Relaxed structures: CaCdPH

Biaxial strain was applied to CaCdPH in the (0001) plane. Positive strain is tensile. Indices refer to the conventional cell of the ordered crystal (P63mc). The atoms and the rest of the lattice relaxed, so that the only stress is the imposed one.

CaCdPH (P63mc), relaxed in r2SCAN-L (VASP):
{"group": "P6_3mc", "cell": {"a": 4.24, "c": 9.748}, "sites": [["Ca", "2b", "1/3", "2/3", 0.9996], ["Cd", "2a", 0, 0, 0.246], ["H", "2a", 0, 0, 0.0552], ["P", "2b", "1/3", "2/3", 0.3299]]}

CaCdPH (P63mc), -2% biaxial strain in the (0001) plane, relaxed in HSE06 (VASP):
{"group": "P6_3mc", "cell": {"a": 4.164, "c": 10.004}, "sites": [["Ca", "2b", "1/3", "2/3", 0.9978], ["Cd", "2a", 0, 0, 0.2449], ["H", "2a", 0, 0, 0.0583], ["P", "2b", "1/3", "2/3", 0.3297]]}

CaCdPH (P63mc), -2% biaxial strain in the (0001) plane, relaxed in PBEsol (VASP):
{"group": "P6_3mc", "cell": {"a": 4.121, "c": 9.783}, "sites": [["Ca", "2b", "1/3", "2/3", 0.9998], ["Cd", "2a", 0, 0, 0.2441], ["H", "2a", 0, 0, 0.0555], ["P", "2b", "1/3", "2/3", 0.3312]]}

CaCdPH (P63mc), -2% biaxial strain in the (0001) plane, relaxed in r2SCAN (VASP):
{"group": "P6_3mc", "cell": {"a": 4.159, "c": 9.979}, "sites": [["Ca", "2b", "1/3", "2/3", 0.9983], ["Cd", "2a", 0, 0, 0.2444], ["H", "2a", 0, 0, 0.0584], ["P", "2b", "1/3", "2/3", 0.3296]]}

CaCdPH (P63mc), -2% biaxial strain in the (0001) plane, relaxed in r2SCAN-L (VASP):
{"group": "P6_3mc", "cell": {"a": 4.155, "c": 9.949}, "sites": [["Ca", "2b", "1/3", "2/3", 0.998], ["Cd", "2a", 0, 0, 0.2438], ["H", "2a", 0, 0, 0.057], ["P", "2b", "1/3", "2/3", 0.3318]]}

CaCdPH (P63mc), -1% biaxial strain in the (0001) plane, relaxed in HSE06 (VASP):
{"group": "P6_3mc", "cell": {"a": 4.206, "c": 9.903}, "sites": [["Ca", "2b", "1/3", "2/3", 0.9988], ["Cd", "2a", 0, 0, 0.2459], ["H", "2a", 0, 0, 0.0573], ["P", "2b", "1/3", "2/3", 0.3287]]}

CaCdPH (P63mc), -1% biaxial strain in the (0001) plane, relaxed in PBEsol (VASP):
{"group": "P6_3mc", "cell": {"a": 4.163, "c": 9.69}, "sites": [["Ca", "2b", "1/3", "2/3", 0.0004], ["Cd", "2a", 0, 0, 0.2452], ["H", "2a", 0, 0, 0.0546], ["P", "2b", "1/3", "2/3", 0.3304]]}

CaCdPH (P63mc), -1% biaxial strain in the (0001) plane, relaxed in r2SCAN (VASP):
{"group": "P6_3mc", "cell": {"a": 4.201, "c": 9.882}, "sites": [["Ca", "2b", "1/3", "2/3", 0.9991], ["Cd", "2a", 0, 0, 0.2455], ["H", "2a", 0, 0, 0.0575], ["P", "2b", "1/3", "2/3", 0.3286]]}

CaCdPH (P63mc), -1% biaxial strain in the (0001) plane, relaxed in r2SCAN-L (VASP):
{"group": "P6_3mc", "cell": {"a": 4.197, "c": 9.839}, "sites": [["Ca", "2b", "1/3", "2/3", 0.9989], ["Cd", "2a", 0, 0, 0.2449], ["H", "2a", 0, 0, 0.056], ["P", "2b", "1/3", "2/3", 0.3308]]}

CaCdPH (P63mc), +1% biaxial strain in the (0001) plane, relaxed in HSE06 (VASP):
{"group": "P6_3mc", "cell": {"a": 4.291, "c": 9.731}, "sites": [["Ca", "2b", "1/3", "2/3", 0.0002], ["Cd", "2a", 0, 0, 0.2479], ["H", "2a", 0, 0, 0.0556], ["P", "2b", "1/3", "2/3", 0.3269]]}

CaCdPH (P63mc), +1% biaxial strain in the (0001) plane, relaxed in PBEsol (VASP):
{"group": "P6_3mc", "cell": {"a": 4.247, "c": 9.527}, "sites": [["Ca", "2b", "1/3", "2/3", 0.0013], ["Cd", "2a", 0, 0, 0.2473], ["H", "2a", 0, 0, 0.0531], ["P", "2b", "1/3", "2/3", 0.329]]}

CaCdPH (P63mc), +1% biaxial strain in the (0001) plane, relaxed in r2SCAN (VASP):
{"group": "P6_3mc", "cell": {"a": 4.286, "c": 9.71}, "sites": [["Ca", "2b", "1/3", "2/3", 0.0003], ["Cd", "2a", 0, 0, 0.2474], ["H", "2a", 0, 0, 0.0559], ["P", "2b", "1/3", "2/3", 0.3271]]}

CaCdPH (P63mc), +1% biaxial strain in the (0001) plane, relaxed in r2SCAN-L (VASP):
{"group": "P6_3mc", "cell": {"a": 4.282, "c": 9.656}, "sites": [["Ca", "2b", "1/3", "2/3", 0.0002], ["Cd", "2a", 0, 0, 0.2471], ["H", "2a", 0, 0, 0.0544], ["P", "2b", "1/3", "2/3", 0.3291]]}

CaCdPH (P63mc), +2% biaxial strain in the (0001) plane, relaxed in HSE06 (VASP):
{"group": "P6_3mc", "cell": {"a": 4.334, "c": 9.652}, "sites": [["Ca", "2b", "1/3", "2/3", 0.0007], ["Cd", "2a", 0, 0, 0.2488], ["H", "2a", 0, 0, 0.0549], ["P", "2b", "1/3", "2/3", 0.3262]]}

CaCdPH (P63mc), +2% biaxial strain in the (0001) plane, relaxed in PBEsol (VASP):
{"group": "P6_3mc", "cell": {"a": 4.289, "c": 9.451}, "sites": [["Ca", "2b", "1/3", "2/3", 0.0015], ["Cd", "2a", 0, 0, 0.2483], ["H", "2a", 0, 0, 0.0524], ["P", "2b", "1/3", "2/3", 0.3285]]}

CaCdPH (P63mc), +2% biaxial strain in the (0001) plane, relaxed in r2SCAN (VASP):
{"group": "P6_3mc", "cell": {"a": 4.328, "c": 9.632}, "sites": [["Ca", "2b", "1/3", "2/3", 0.0006], ["Cd", "2a", 0, 0, 0.2484], ["H", "2a", 0, 0, 0.0552], ["P", "2b", "1/3", "2/3", 0.3265]]}

CaCdPH (P63mc), +2% biaxial strain in the (0001) plane, relaxed in r2SCAN-L (VASP):
{"group": "P6_3mc", "cell": {"a": 4.325, "c": 9.574}, "sites": [["Ca", "2b", "1/3", "2/3", 0.0006], ["Cd", "2a", 0, 0, 0.2482], ["H", "2a", 0, 0, 0.0536], ["P", "2b", "1/3", "2/3", 0.3284]]}

CaCdPH (P63mc), +2% biaxial strain in the (0001) plane, other dimensions held, relaxed in HSE06 (VASP):
{"group": "P6_3mc", "cell": {"a": 4.334, "c": 9.813}, "sites": [["Ca", "2b", "1/3", "2/3", 0.9995], ["Cd", "2a", 0, 0, 0.2484], ["H", "2a", 0, 0, 0.0569], ["P", "2b", "1/3", "2/3", 0.3259]]}

CaCdPH (P63mc), +2% biaxial strain in the (0001) plane, other dimensions held, relaxed in PBEsol (VASP):
{"group": "P6_3mc", "cell": {"a": 4.289, "c": 9.606}, "sites": [["Ca", "2b", "1/3", "2/3", 0.0006], ["Cd", "2a", 0, 0, 0.2479], ["H", "2a", 0, 0, 0.0544], ["P", "2b", "1/3", "2/3", 0.3279]]}

CaCdPH (P63mc), +2% biaxial strain in the (0001) plane, other dimensions held, relaxed in r2SCAN (VASP):
{"group": "P6_3mc", "cell": {"a": 4.328, "c": 9.794}, "sites": [["Ca", "2b", "1/3", "2/3", 0.9995], ["Cd", "2a", 0, 0, 0.2479], ["H", "2a", 0, 0, 0.0571], ["P", "2b", "1/3", "2/3", 0.3262]]}

CaCdPH (P63mc), +2% biaxial strain in the (0001) plane, other dimensions held, relaxed in r2SCAN-L (VASP):
{"group": "P6_3mc", "cell": {"a": 4.325, "c": 9.75}, "sites": [["Ca", "2b", "1/3", "2/3", 0.9993], ["Cd", "2a", 0, 0, 0.2476], ["H", "2a", 0, 0, 0.0557], ["P", "2b", "1/3", "2/3", 0.3281]]}
